Relaxed structures from a DFT study of an O vacancy in amorphous In-Ga-Zn oxide (In:Ga:Zn = 2:1:1)

They can include metastable forms and reference structures, such as a clean host or a free molecule. Learned potentials proposed many of the starting structures, and made any amorphous part.

A periodic cell (Ga18In36O98Zn18, charge +2), relaxed in HSE06:
170
Lattice="13.0108 0 0 0 13.0108 0 0 0 13.0108" pbc="T T T"
O 3.029 12.691 0.01
Zn 5.119 6.207 0.144
O 7.278 3.224 0.211
Zn 8.041 5.039 0.24
O 8.946 6.814 0.241
In 12.091 0.591 0.261
O 11.667 6.986 0.466
Zn 10.042 11.033 0.478
Zn 4.473 3.116 0.631
O 12.843 4.149 0.65
In 1.784 10.848 0.667
Ga 7.188 1.497 0.922
O 6.355 7.509 0.931
O 5.363 1.113 0.96
Ga 0.17 5.946 0.999
O 4.524 4.872 1.325
Zn 1.246 3.061 1.406
Zn 11.081 3.458 1.396
O 0.62 9.146 1.42
O 9.554 4.692 1.495
Zn 2.444 8.002 1.499
O 2.959 2.341 1.593
O 3.371 9.791 1.698
Zn 5.293 10.508 1.855
In 3.421 0.405 2.065
O 1.662 6.304 2.053
In 10.258 6.709 2.113
O 11.79 0.469 2.244
O 9.504 11.61 2.224
O 8.321 1.533 2.358
O 10.464 8.752 2.614
O 1.62 11.908 2.584
O 12.124 5.846 2.846
Zn 9.866 0.456 2.874
In 8.612 3.518 2.905
In 6.984 7.597 2.884
Zn 12.417 9.156 2.879
O 6.631 9.634 2.969
Ga 4.969 4.902 3.078
O 4.519 11.924 3.085
O 6.551 3.971 3.206
Ga 12.917 12.388 3.159
O 10.694 2.987 3.313
O 0.958 3.311 3.356
Ga 10.066 10.352 3.407
O 8.593 6.479 3.504
O 5.253 6.693 3.607
In 2.973 10.392 3.696
O 11.895 10.917 3.653
O 2.539 8.178 3.808
In 0.883 6.704 3.906
O 3.038 1.088 4.202
In 12.213 4.13 4.187
Ga 2.48 2.89 4.262
O 3.811 4.207 4.331
O 12.891 8.357 4.596
Ga 4.032 7.606 4.651
Ga 6.316 9.97 4.723
O 12.943 0.028 4.846
Zn 6.589 3.116 4.899
O 8.604 3.759 5.033
O 9.701 0.528 5.085
O 4.583 9.36 5.081
In 4.705 12.958 5.062
Ga 8.867 5.681 5.178
O 9.7 10.628 5.196
O 6.357 1.259 5.304
Zn 1.723 0.099 5.47
O 10.641 5.726 5.497
O 2.993 11.508 5.476
O 6.337 11.589 5.489
O 0.361 5.493 5.567
O 7.275 8.654 5.551
In 11.402 11.946 5.72
In 10.12 2.47 5.824
In 7.888 12.886 5.914
O 12.041 3.052 6.005
O 2.261 3.042 6.133
O 4.167 6.619 6.204
Ga 0.423 8.948 6.21
O 7.658 6.059 6.449
O 5.802 3.754 6.553
In 3.82 4.474 6.559
Ga 11.916 6.215 6.665
O 2.18 8.845 6.742
In 8.788 9.497 6.759
O 12.575 10.468 6.836
In 6.123 7.401 6.973
In 3.768 10.267 7.04
O 4.207 0.477 7.114
In 0.606 3.883 7.16
O 1.172 0.265 7.31
O 12.772 7.662 7.395
O 8.651 11.498 7.49
In 5.564 1.93 7.577
O 11.345 12.97 7.62
O 9.278 2.84 7.75
O 7.246 0.698 7.839
O 10.079 8.297 7.81
In 7.251 4.647 7.941
O 2.354 5.306 7.929
In 2.914 7.308 7.956
O 4.667 8.582 8.103
In 2.622 1.383 8.172
O 12.048 5.082 8.186
O 7.396 8.569 8.264
In 0.6 11.607 8.298
O 3.889 3.029 8.488
O 5.739 5.968 8.516
O 5.372 11.022 8.484
Ga 10.014 12.205 8.58
O 2.63 10.96 8.737
Zn 12.493 1.298 8.832
O 1.049 2.637 8.806
In 11.793 8.882 8.81
Zn 7.084 12.026 8.815
Zn 8.796 7.273 8.889
Ga 8.28 1.843 8.978
O 6.666 2.948 9.111
O 8.817 5.396 9.082
In 10.332 4.006 9.284
Ga 6.09 9.39 9.3
O 10.715 10.756 9.486
O 0.288 10.036 9.65
O 9.062 0.269 9.718
In 2.701 4.164 9.754
Ga 4.144 11.752 9.752
Zn 12.736 5.896 9.936
O 2.277 7.823 9.895
O 11.407 2.354 10.036
O 0.094 12.792 10.011
O 3.145 0.356 10.148
O 7.491 10.613 10.145
Ga 2.069 9.657 10.196
Zn 5.504 6.36 10.339
O 11.959 7.612 10.511
O 8.656 2.802 10.615
O 0.983 4.672 10.741
O 5.623 12.58 10.714
O 8.979 7.917 10.78
In 9.444 9.927 10.834
O 3.822 10.229 10.808
O 3.735 5.605 10.882
O 5.903 8.341 10.925
O 11.157 4.95 11.008
Zn 12.099 11.379 11.124
In 6.644 3.448 11.207
In 1.53 0.237 11.487
Ga 2.522 6.836 11.492
In 9.596 1.23 11.588
In 12.521 3.368 11.59
O 4.699 2.778 11.698
O 6.561 5.499 11.799
In 10.434 6.702 11.758
In 4.551 0.757 11.984
O 1.562 9.639 11.979
In 7.01 11.596 11.996
Ga 4.604 9.197 12.093
O 11.178 9.887 12.196
O 10.627 12.512 12.194
In 7.56 8.156 12.428
O 0.681 1.829 12.493
O 1.037 6.819 12.506
In 12.822 8.581 12.465
O 7.825 0.401 12.575
O 3.731 7.698 12.73
O 8.419 10.129 12.66
O 0.314 12.004 12.703
O 10.917 2.29 12.865
O 5.637 10.403 13.003

A periodic cell (Ga18In36O98Zn18, charge +2), relaxed in r2SCAN:
170
Lattice="13.0108 0 0 0 13.0108 0 0 0 13.0108" pbc="T T T"
O 7.286 3.234 0.072
Zn 8.056 5.014 0.183
O 8.931 6.821 0.208
Zn 3.857 3.272 0.322
In 11.609 0.257 0.445
O 11.698 7.037 0.455
In 1.732 11.057 0.611
O 12.889 4.105 0.742
Ga 7.176 1.547 0.843
O 6.329 7.395 0.779
O 5.431 0.886 0.859
O 4.343 4.91 1.131
Zn 2.636 7.798 1.141
Zn 10.79 10.39 1.127
Ga 0.188 5.922 1.153
Zn 11.099 3.374 1.416
O 9.589 4.661 1.438
O 2.813 2.305 1.556
O 3.165 9.667 1.552
Zn 0.924 2.633 1.811
Zn 5.151 10.447 1.769
O 12.912 0.953 1.918
In 3.49 0.419 2.016
In 10.228 6.741 2.038
O 12.746 10.498 2.002
O 10.719 12.198 2.046
O 1.678 6.476 2.178
O 8.283 1.565 2.315
O 10.14 9.066 2.526
O 1.836 11.984 2.554
In 6.849 7.453 2.74
Ga 12.926 12.291 2.729
Ga 4.927 4.786 2.837
In 8.641 3.534 2.946
O 12.127 6.032 2.863
Zn 9.298 0.1 3.03
O 6.593 3.987 3.035
O 6.257 9.421 2.984
O 4.521 11.824 3.029
O 10.765 3.098 3.362
O 8.582 6.538 3.397
O 5.166 6.525 3.53
In 2.842 10.352 3.548
O 1.018 3.511 3.554
Zn 11.91 9.666 3.574
Ga 9.187 10.07 3.792
O 8.226 11.627 3.81
In 0.937 6.944 4.007
O 2.705 8.28 4.005
O 4.14 3.772 4.14
O 2.927 1.021 4.223
Ga 2.545 2.886 4.339
In 12.202 4.356 4.267
Zn 6.061 3.002 4.618
O 12.875 12.252 4.55
Ga 4.146 7.487 4.722
O 0.054 8.678 4.674
Ga 6.441 9.969 4.707
O 8.651 3.915 5.039
O 8.082 9.094 4.997
O 10.603 10.289 5.003
In 4.614 12.837 5.025
O 9.72 0.592 5.116
O 6.262 1.15 5.136
Ga 8.844 5.802 5.109
Zn 1.615 12.829 5.176
O 10.617 6.017 5.437
O 3.057 11.291 5.418
O 0.286 5.744 5.626
O 5.208 8.811 5.577
O 6.08 11.405 5.74
In 7.793 12.745 5.716
In 10.134 2.561 5.755
In 11.277 12.123 5.846
O 12.057 3.187 6.045
O 2.374 3.205 6.189
O 7.566 6.216 6.328
O 4.023 6.49 6.268
Ga 0.557 9.101 6.359
O 5.842 3.627 6.481
Ga 11.707 6.528 6.793
O 2.31 8.894 6.801
In 9.126 9.423 6.767
O 1.117 0.231 6.979
In 3.973 4.511 7.031
O 4.129 0.422 7.06
In 5.983 7.364 7.067
In 3.995 10.204 7.066
O 12.591 10.51 7.085
O 9.102 11.482 7.073
In 0.62 4.172 7.152
In 5.552 1.807 7.527
O 12.95 7.742 7.512
O 11.317 0.178 7.671
O 7.266 0.573 7.717
In 2.484 1.567 7.713
O 9.199 2.964 7.68
In 7.368 4.566 7.706
O 10.307 8.021 7.72
In 2.778 7.306 8.039
O 2.279 5.295 8.133
O 7.491 8.623 8.085
O 11.911 5.228 8.172
O 4.683 8.485 8.341
In 0.807 11.715 8.316
O 5.659 5.717 8.397
Ga 10.03 12.22 8.539
O 3.875 2.938 8.559
O 5.442 11.002 8.572
O 0.97 2.718 8.669
O 2.706 10.893 8.732
Zn 12.446 1.439 8.799
Ga 8.262 1.843 8.845
In 11.876 9.042 8.821
O 6.65 2.863 9.029
O 8.754 5.473 9.008
Zn 8.831 7.358 8.959
Zn 7.02 12.22 9.108
In 10.27 4.068 9.315
Ga 6.282 9.432 9.309
O 10.645 10.704 9.396
O 8.974 0.262 9.607
Zn 12.706 5.99 9.787
O 0.322 10.204 9.849
Ga 4.138 11.737 9.773
O 0.192 12.961 9.885
O 2.134 7.844 9.985
O 11.406 2.441 10.093
In 2.611 3.768 10.077
O 3.23 0.319 10.151
Zn 5.456 6.296 10.207
O 7.608 10.658 10.199
Ga 2.075 9.677 10.338
O 8.685 2.855 10.488
O 11.974 7.672 10.477
O 5.738 12.561 10.726
O 1.057 5.101 10.767
O 9.09 8.137 10.772
O 5.991 8.315 10.844
O 3.76 5.455 10.869
O 3.748 10.297 10.947
O 11.181 5.003 11.017
Zn 12.264 11.514 11.044
In 6.603 3.442 11.096
In 9.61 10.266 11.135
In 1.544 0.51 11.425
In 9.703 1.309 11.418
Ga 2.345 6.54 11.351
O 1.513 2.553 11.577
O 4.585 2.811 11.594
In 12.615 3.492 11.644
O 6.607 5.485 11.63
In 10.402 6.756 11.722
O 10.602 12.438 11.76
In 4.551 0.758 11.92
Ga 4.645 9.11 12.002
O 1.511 9.621 12.175
In 7.078 11.63 12.156
In 12.84 8.467 12.271
O 11.344 9.902 12.336
In 7.591 8.269 12.404
O 7.966 0.466 12.541
O 3.78 7.586 12.53
O 0.293 12.279 12.588
O 11.081 2.197 12.848
O 1.194 6.911 12.765
Zn 5.138 6.098 12.898
O 8.47 10.161 12.875
O 5.696 10.267 12.98
O 2.992 12.748 12.975

A periodic cell (Ga18In36O98Zn18, charge +2), relaxed in HSE06:
170
Lattice="13.0108 0 0 0 13.0108 0 0 0 13.0108" pbc="T T T"
O 7.321 3.21 0.077
Zn 8.072 4.988 0.201
O 8.933 6.797 0.2
In 11.636 0.278 0.424
Zn 3.965 3.235 0.367
O 11.686 7.053 0.461
In 1.727 11.064 0.623
O 12.885 4.115 0.713
O 6.339 7.427 0.779
O 5.432 0.895 0.884
Ga 7.182 1.527 0.854
Ga 0.17 5.93 1.138
Zn 2.609 7.822 1.104
Zn 10.835 10.403 1.149
O 4.413 4.887 1.162
Zn 11.092 3.384 1.385
O 9.583 4.669 1.474
O 2.842 2.288 1.554
O 3.152 9.675 1.561
Zn 0.954 2.638 1.769
Zn 5.158 10.453 1.779
O 12.95 0.953 1.878
In 3.485 0.405 2.03
In 10.22 6.736 2.048
O 12.754 10.51 2.015
O 10.767 12.235 2.038
O 1.634 6.525 2.159
O 8.308 1.565 2.307
O 10.153 9.096 2.553
O 1.834 11.975 2.572
In 6.845 7.481 2.733
Ga 12.917 12.309 2.722
Ga 4.983 4.789 2.869
O 12.112 6.015 2.852
Zn 9.325 0.106 3.03
In 8.668 3.512 2.967
O 6.26 9.432 3.008
O 4.511 11.823 3.04
O 6.634 3.982 3.084
O 10.795 3.077 3.325
O 8.571 6.584 3.391
O 1.049 3.505 3.52
O 5.187 6.537 3.536
In 2.849 10.346 3.549
Zn 11.911 9.688 3.601
Ga 9.205 10.089 3.827
O 8.265 11.65 3.824
In 0.92 6.968 3.99
O 2.713 8.276 4.017
O 4.163 3.762 4.134
O 2.942 1.016 4.23
In 12.239 4.313 4.206
Ga 2.569 2.881 4.308
O 12.864 12.292 4.54
Zn 6.049 2.967 4.634
Ga 4.153 7.486 4.726
O 0.081 8.702 4.672
Ga 6.439 9.961 4.734
O 8.727 3.951 5.031
O 8.095 9.126 5.026
O 10.617 10.335 5.03
In 4.631 12.829 5.031
O 6.283 1.115 5.089
Ga 8.834 5.84 5.106
O 9.727 0.617 5.154
Zn 1.627 12.8 5.161
O 10.577 6.171 5.429
O 3.082 11.27 5.421
O 0.264 5.743 5.582
O 5.21 8.803 5.594
O 6.098 11.412 5.74
In 7.797 12.756 5.716
In 10.137 2.574 5.784
In 11.293 12.157 5.848
O 12.049 3.224 6.008
O 2.369 3.237 6.151
O 7.523 6.187 6.313
O 4.032 6.479 6.262
Ga 0.555 9.1 6.37
O 5.829 3.595 6.505
Ga 11.731 6.513 6.751
O 2.3 8.873 6.82
In 9.094 9.452 6.804
O 1.135 0.206 6.97
O 4.124 0.47 7.032
In 3.972 4.513 7.025
In 0.609 4.191 7.119
In 5.973 7.352 7.075
In 3.974 10.179 7.082
O 12.622 10.517 7.105
O 9.061 11.493 7.115
O 12.907 7.751 7.497
In 2.461 1.603 7.615
In 5.526 1.816 7.596
O 11.316 0.172 7.673
O 7.237 0.589 7.73
O 9.188 2.961 7.686
In 7.345 4.566 7.709
O 10.274 8.111 7.781
In 2.794 7.299 8.046
O 11.901 5.228 8.139
O 2.265 5.303 8.095
O 7.463 8.602 8.087
O 4.667 8.464 8.34
In 0.833 11.715 8.327
O 5.638 5.706 8.392
O 3.831 2.939 8.548
Ga 10.03 12.225 8.549
O 0.962 2.726 8.604
O 5.428 10.975 8.579
O 2.711 10.885 8.737
Zn 12.451 1.439 8.816
Ga 8.252 1.843 8.848
In 11.875 9.065 8.821
O 8.743 5.465 8.982
Zn 8.835 7.354 8.958
O 6.647 2.877 9.05
Zn 7.013 12.199 9.09
In 10.245 4.069 9.316
Ga 6.279 9.418 9.315
O 10.673 10.74 9.439
O 8.974 0.273 9.604
Zn 12.664 6.003 9.761
Ga 4.137 11.703 9.797
O 0.331 10.198 9.857
O 0.213 12.962 9.877
In 2.534 3.765 10.027
O 2.124 7.829 9.979
O 11.408 2.475 10.071
O 3.252 0.275 10.213
Zn 5.416 6.231 10.215
O 7.621 10.645 10.179
Ga 2.064 9.653 10.359
O 8.681 2.839 10.496
O 11.964 7.688 10.478
O 1.01 5.096 10.733
O 5.742 12.526 10.736
O 3.702 5.413 10.842
O 9.095 8.117 10.781
O 5.994 8.316 10.853
O 3.737 10.259 10.95
O 11.152 5.017 11.004
Zn 12.252 11.531 11.029
In 6.61 3.42 11.121
In 9.612 10.233 11.134
Ga 2.312 6.512 11.33
In 1.559 0.504 11.425
In 9.668 1.292 11.435
O 1.467 2.54 11.514
O 4.65 2.749 11.635
In 12.589 3.499 11.621
O 6.572 5.46 11.639
In 10.41 6.761 11.734
O 10.608 12.463 11.777
In 4.568 0.709 11.949
Ga 4.655 9.097 12.014
In 7.081 11.599 12.135
O 1.5 9.612 12.202
In 12.828 8.475 12.261
O 11.332 9.9 12.345
In 7.599 8.236 12.383
O 7.948 0.434 12.549
O 3.782 7.569 12.521
O 0.306 12.278 12.572
O 1.169 6.903 12.736
O 11.07 2.199 12.823
O 8.442 10.129 12.837
Zn 5.143 6.113 12.934
O 5.664 10.297 12.98
O 2.99 12.74 13.004

A periodic cell (Ga18In36O98Zn18, charge +2), relaxed in r2SCAN:
170
Lattice="13.0108 0 0 0 13.0108 0 0 0 13.0108" pbc="T T T"
O 7.294 3.282 0.096
Zn 8.073 5.043 0.226
O 8.919 6.839 0.224
O 5.761 10.588 0.323
Zn 3.886 3.379 0.361
O 11.689 7.012 0.479
In 11.613 0.123 0.577
In 1.681 11.116 0.65
O 5.472 0.933 0.826
Ga 7.206 1.593 0.824
O 12.889 4.092 0.803
O 6.305 7.59 0.853
Zn 10.245 10.381 0.956
O 4.361 5.012 1.188
Ga 0.165 5.916 1.203
Zn 2.622 7.712 1.232
O 3.204 9.66 1.334
Zn 11.088 3.342 1.458
O 9.601 4.673 1.489
O 2.876 2.359 1.585
Zn 0.976 2.637 1.841
O 10.419 12.088 1.901
In 3.631 0.486 2.01
O 12.983 0.926 1.972
O 12.899 10.756 2.004
In 10.207 6.771 2.074
Zn 6.301 11.067 2.147
O 1.669 6.417 2.265
O 8.217 1.594 2.359
O 10.155 9.025 2.473
O 2.159 11.975 2.585
In 6.776 7.538 2.81
Zn 9.14 0.036 2.944
Ga 4.907 4.825 2.904
O 12.11 6.04 2.899
Ga 0.32 12.382 2.86
In 8.618 3.557 2.978
O 6.578 4.031 3.071
O 4.835 12.04 3.065
O 5.858 9.42 3.217
O 7.976 11.39 3.219
O 10.743 3.099 3.424
O 8.529 6.607 3.437
Zn 11.952 9.838 3.404
In 3.433 10.354 3.367
O 1.028 3.461 3.61
O 5.171 6.541 3.649
Ga 9.193 10.082 3.695
O 2.78 8.383 3.934
In 0.899 7.024 4.034
O 4.134 3.815 4.215
O 3.013 1.036 4.274
In 12.227 4.353 4.28
Ga 2.564 2.874 4.415
O 12.96 8.735 4.624
O 0.058 12.322 4.641
Zn 6.103 3.11 4.704
Ga 4.128 7.547 4.791
O 10.621 10.539 4.755
Ga 6.444 9.95 4.878
O 8.138 9.18 5.006
O 9.666 0.573 5.057
O 8.604 3.944 5.071
Ga 8.806 5.841 5.143
In 4.74 12.925 5.085
O 6.355 1.265 5.242
Zn 1.849 12.723 5.3
O 3.321 11.255 5.369
O 10.587 6.008 5.47
O 0.282 5.762 5.642
In 10.116 2.585 5.739
O 5.212 8.83 5.75
O 6.283 11.503 5.765
In 11.37 12.18 5.808
In 7.841 12.901 5.907
O 12.039 3.202 6.069
O 2.377 3.2 6.264
O 3.952 6.537 6.327
Ga 0.489 9.161 6.303
O 7.556 6.269 6.395
O 5.822 3.7 6.558
Ga 11.723 6.51 6.787
O 2.236 8.955 6.813
In 9.034 9.466 6.874
O 1.262 0.135 7.066
O 4.181 0.482 7.101
In 3.931 4.549 7.08
O 12.553 10.563 7.07
O 9.13 11.527 7.069
In 0.615 4.155 7.186
In 5.928 7.358 7.182
In 3.948 10.2 7.158
O 12.916 7.784 7.472
O 11.327 0.251 7.622
In 5.547 1.893 7.626
O 9.203 2.965 7.705
O 10.265 8.067 7.74
O 7.24 0.622 7.848
In 7.367 4.613 7.77
In 2.51 1.549 7.852
In 2.681 7.353 8.076
O 7.439 8.664 8.136
O 11.927 5.244 8.205
O 2.236 5.323 8.189
O 4.595 8.481 8.429
In 0.807 11.664 8.388
O 5.647 5.729 8.498
Ga 10.084 12.263 8.528
O 3.869 2.99 8.638
O 0.953 2.711 8.707
O 5.412 10.995 8.655
Zn 12.442 1.446 8.828
In 11.867 9.025 8.846
Ga 8.288 1.88 8.933
O 2.716 10.842 8.895
Zn 8.811 7.374 8.984
O 6.677 2.928 9.097
O 8.772 5.486 9.063
Zn 6.988 12.226 9.155
O 10.626 10.703 9.339
In 10.289 4.073 9.351
Ga 6.214 9.422 9.417
O 9.05 0.292 9.623
Zn 12.732 5.975 9.836
O 0.306 10.185 9.883
Ga 4.142 11.717 9.919
O 0.171 12.959 9.902
O 2.089 7.867 10.046
O 3.219 0.343 10.136
O 11.422 2.439 10.152
In 2.641 3.841 10.163
Zn 5.436 6.444 10.289
O 7.6 10.703 10.254
Ga 2.121 9.684 10.446
O 11.982 7.657 10.499
O 8.72 2.866 10.555
O 9.127 8.152 10.772
O 5.728 12.617 10.765
O 1.077 5.136 10.857
O 6.071 8.277 10.852
O 3.776 5.53 10.963
In 6.613 3.545 11.134
O 11.195 4.993 11.061
In 9.601 10.283 11.084
Zn 12.27 11.496 11.09
O 3.789 10.334 11.187
In 1.532 0.543 11.43
Ga 2.367 6.615 11.435
In 9.787 1.299 11.455
O 1.532 2.582 11.609
O 4.583 2.897 11.621
In 12.626 3.487 11.707
O 6.622 5.565 11.727
In 10.402 6.755 11.741
O 10.606 12.389 11.781
In 4.525 0.843 11.921
O 1.441 9.672 12.212
In 7.089 11.688 12.166
In 7.563 8.232 12.346
In 12.804 8.477 12.313
O 11.282 9.874 12.355
O 8.022 0.492 12.566
O 3.798 7.692 12.629
O 0.295 12.324 12.587
Ga 4.357 9.492 12.776
O 11.14 2.11 12.941
O 1.194 6.948 12.852
O 8.48 10.148 12.885
Zn 5.147 6.241 12.963
O 2.985 12.825 12.975

A periodic cell (Ga18In36O98Zn18, charge +2), relaxed in HSE06:
170
Lattice="13.0108 0 0 0 13.0108 0 0 0 13.0108" pbc="T T T"
O 7.314 3.262 0.104
Zn 8.066 5.038 0.242
O 8.932 6.827 0.216
O 5.772 10.571 0.321
Zn 3.954 3.35 0.389
In 11.626 0.139 0.549
O 11.686 7.032 0.484
In 1.67 11.123 0.654
Ga 7.21 1.578 0.833
O 12.884 4.103 0.776
O 5.476 0.923 0.856
O 6.347 7.56 0.862
Zn 10.242 10.388 0.956
O 4.406 4.987 1.212
Ga 0.147 5.924 1.186
Zn 2.597 7.732 1.2
O 3.192 9.677 1.337
Zn 11.073 3.356 1.431
O 9.581 4.682 1.517
O 2.893 2.333 1.58
Zn 0.994 2.633 1.807
O 12.992 0.929 1.938
O 10.44 12.11 1.866
In 3.633 0.466 2.021
O 12.912 10.771 2.005
In 10.198 6.772 2.08
O 1.627 6.464 2.247
Zn 6.294 11.049 2.159
O 8.233 1.593 2.356
O 10.162 9.033 2.487
O 2.151 11.977 2.6
In 6.779 7.534 2.815
Ga 0.31 12.4 2.849
Zn 9.136 0.015 2.914
Ga 4.95 4.825 2.924
O 12.095 6.024 2.889
In 8.638 3.537 2.999
O 6.614 4.036 3.116
O 4.818 12.011 3.077
O 5.902 9.401 3.234
O 7.999 11.374 3.189
O 10.765 3.088 3.394
O 8.53 6.643 3.445
Zn 11.952 9.854 3.4
In 3.404 10.36 3.376
O 1.055 3.453 3.581
O 5.178 6.546 3.65
Ga 9.206 10.085 3.72
O 2.793 8.391 3.939
In 0.871 7.038 4.014
O 4.156 3.801 4.205
In 12.258 4.314 4.227
O 3.036 1.032 4.279
Ga 2.588 2.868 4.385
O 12.99 8.76 4.613
O 0.054 12.379 4.628
Zn 6.085 3.08 4.72
O 10.643 10.609 4.727
Ga 4.139 7.554 4.79
Ga 6.452 9.948 4.893
O 8.159 9.218 5.049
O 9.668 0.598 5.114
O 8.665 3.969 5.068
Ga 8.8 5.866 5.15
In 4.758 12.916 5.094
O 6.374 1.236 5.2
Zn 1.86 12.703 5.285
O 3.34 11.246 5.387
O 10.556 6.127 5.473
O 0.272 5.759 5.602
In 10.121 2.596 5.761
O 5.218 8.831 5.76
O 6.309 11.512 5.757
In 11.392 12.209 5.809
In 7.842 12.925 5.937
O 12.034 3.237 6.035
O 2.374 3.23 6.229
O 3.962 6.534 6.317
Ga 0.482 9.162 6.307
O 7.516 6.244 6.385
O 5.808 3.673 6.585
Ga 11.755 6.483 6.747
O 2.222 8.939 6.83
In 8.976 9.496 6.933
O 1.287 0.113 7.06
O 4.179 0.531 7.079
In 3.932 4.559 7.08
O 12.58 10.579 7.071
O 9.096 11.539 7.116
In 0.609 4.17 7.16
In 5.916 7.352 7.184
In 3.931 10.179 7.172
O 12.865 7.798 7.45
O 11.337 0.242 7.626
In 2.486 1.595 7.744
In 5.521 1.905 7.694
O 9.201 2.96 7.714
In 7.34 4.619 7.78
O 10.22 8.163 7.812
O 7.211 0.638 7.868
In 2.697 7.35 8.079
O 7.403 8.646 8.145
O 11.926 5.239 8.177
O 2.227 5.336 8.151
O 4.578 8.469 8.423
In 0.829 11.664 8.394
O 5.626 5.729 8.492
Ga 10.091 12.274 8.539
O 3.826 2.994 8.631
O 0.949 2.719 8.65
O 5.405 10.973 8.669
Zn 12.451 1.446 8.848
In 11.863 9.046 8.843
Ga 8.281 1.886 8.937
O 2.721 10.834 8.902
O 8.763 5.478 9.041
Zn 8.812 7.37 8.997
O 6.674 2.943 9.12
Zn 6.985 12.213 9.162
In 10.266 4.072 9.354
Ga 6.206 9.407 9.43
O 10.665 10.745 9.384
O 9.047 0.303 9.617
Zn 12.692 5.985 9.817
O 0.316 10.177 9.875
Ga 4.145 11.691 9.941
O 0.2 12.96 9.894
O 2.093 7.857 10.04
O 11.417 2.466 10.136
In 2.584 3.832 10.131
O 3.25 0.306 10.202
Zn 5.418 6.411 10.303
O 7.613 10.686 10.252
O 11.975 7.672 10.498
Ga 2.115 9.67 10.453
O 8.714 2.854 10.563
O 1.041 5.127 10.823
O 9.127 8.138 10.791
O 5.739 12.579 10.79
O 3.733 5.498 10.948
O 6.086 8.251 10.85
O 11.173 5.007 11.048
In 9.605 10.253 11.078
Zn 12.264 11.511 11.073
In 6.613 3.521 11.162
O 3.783 10.309 11.193
In 1.551 0.536 11.431
Ga 2.333 6.585 11.41
In 9.764 1.291 11.461
O 1.492 2.571 11.559
O 4.631 2.838 11.656
In 12.602 3.49 11.689
O 6.595 5.534 11.737
In 10.413 6.764 11.753
O 10.614 12.415 11.781
In 4.543 0.796 11.951
O 1.431 9.673 12.22
In 7.104 11.659 12.164
In 7.567 8.217 12.348
In 12.798 8.488 12.299
O 11.278 9.876 12.349
O 8.009 0.468 12.574
O 3.81 7.692 12.64
O 0.306 12.33 12.573
O 1.178 6.943 12.821
Ga 4.348 9.495 12.789
O 11.13 2.118 12.917
O 8.484 10.129 12.867
Zn 5.145 6.247 12.992
O 2.988 12.811 13.003
